Relaxed crystal structures

InSbS4 (P2/m), relaxed in r2SCAN+rVV10:
{"group": "P2/m", "cell": {"a": 6.381, "b": 3.666, "c": 5.909, "beta": 89.8}, "sites": [["In", "1a", 0, 0, 0], ["Sb", "1e", 0.5, 0.5, 0], ["S", "2m", 0.3423, 0, 0.251], ["S", "2n", 0.1817, 0.5, 0.7544]]}

InSbS4 (P2/m), relaxed in HSEsol:
{"group": "P2/m", "cell": {"a": 6.335, "b": 3.633, "c": 6.134, "beta": 90}, "sites": [["In", "1a", 0, 0, 0], ["Sb", "1e", 0.5, 0.5, 0], ["S", "2m", 0.3446, 0, 0.2394], ["S", "2n", 0.1828, 0.5, 0.7676]]}

InSbBr6 (C2), relaxed in r2SCAN+rVV10:
{"group": "C2", "cell": {"a": 6.868, "b": 11.909, "c": 6.716, "beta": 109.62}, "sites": [["In", "2a", 0, 0, 0], ["Sb", "2a", 0, 0.3327, 0], ["Br", "4c", 0.2368, 0.1589, 0.2539], ["Br", "4c", 0.2383, 0.9985, 0.7534], ["Br", "4c", 0.2428, 0.8415, 0.2498]]}

Ca5In2Sb6 (Pbam), relaxed in r2SCAN+rVV10:
{"group": "Pbam", "cell": {"a": 12.085, "b": 14.233, "c": 4.564}, "sites": [["Ca", "2a", 0, 0, 0], ["Ca", "4g", 0.0904, 0.2478, 0], ["Ca", "4g", 0.1772, 0.5148, 0], ["In", "4h", 0.1634, 0.7135, 0.5], ["Sb", "4g", 0.1625, 0.8295, 0], ["Sb", "4h", 0.037, 0.4044, 0.5], ["Sb", "4h", 0.1504, 0.093, 0.5]]}

K2NaInSb2 (Cmce), relaxed in r2SCAN+rVV10:
{"group": "Cmce", "cell": {"a": 13.997, "b": 16.33, "c": 6.987}, "sites": [["K", "8e", 0.25, 0.1728, 0.25], ["K", "8f", 0, 0.173, 0.7201], ["Na", "8d", 0.3815, 0, 0], ["In", "8d", 0.1326, 0, 0], ["Sb", "8e", 0.25, 0.3941, 0.25], ["Sb", "8f", 0, 0.1058, 0.2059]]}

Ba2InSbTe5 (Pnma), relaxed in r2SCAN+rVV10:
{"group": "Pnma", "cell": {"a": 13.925, "b": 4.596, "c": 20.345}, "sites": [["Ba", "4c", 0.0509, 0.25, 0.1337], ["Ba", "4c", 0.4268, 0.25, 0.1251], ["In", "4c", 0.3228, 0.25, 0.8178], ["Sb", "4c", 0.2683, 0.25, 0.4655], ["Te", "4c", 0.092, 0.25, 0.9628], ["Te", "4c", 0.2595, 0.25, 0.6055], ["Te", "4c", 0.2904, 0.25, 0.2936], ["Te", "4c", 0.3965, 0.25, 0.9487], ["Te", "4c", 0.4992, 0.25, 0.7554]]}

InSbSe2 (R-3m), relaxed in r2SCAN+rVV10:
{"group": "R-3m", "cell": {"a": 4.182, "c": 21.112}, "sites": [["In", "3a", 0, 0, 0], ["Sb", "3b", 0, 0, 0.5], ["Se", "6c", 0, 0, 0.2445]]}

Ba2InSbSe5 (Cmc21), relaxed in r2SCAN+rVV10:
{"group": "Cmc2_1", "cell": {"a": 4.304, "b": 19.022, "c": 13.157}, "sites": [["Ba", "4a", 0, 0.1134, 0], ["Ba", "4a", 0, 0.1297, 0.3788], ["In", "4a", 0, 0.4393, 0.2418], ["Sb", "4a", 0, 0.218, 0.6658], ["Se", "4a", 0, 0.0439, 0.6306], ["Se", "4a", 0, 0.2836, 0.0252], ["Se", "4a", 0, 0.3104, 0.3213], ["Se", "4a", 0, 0.3545, 0.687], ["Se", "4a", 0, 0.4963, 0.9121]]}

InSb3S6 (Cmc21), relaxed in r2SCAN+rVV10:
{"group": "Cmc2_1", "cell": {"a": 11.23, "b": 13.914, "c": 6.685}, "sites": [["In", "4a", 0, 0.2191, 0], ["Sb", "4a", 0, 0.3862, 0.4744], ["Sb", "8b", 0.1842, 0.1175, 0.3805], ["S", "4a", 0, 0.0547, 0.1574], ["S", "4a", 0, 0.2243, 0.6381], ["S", "8b", 0.1585, 0.4633, 0.6874], ["S", "8b", 0.1765, 0.2737, 0.1922]]}
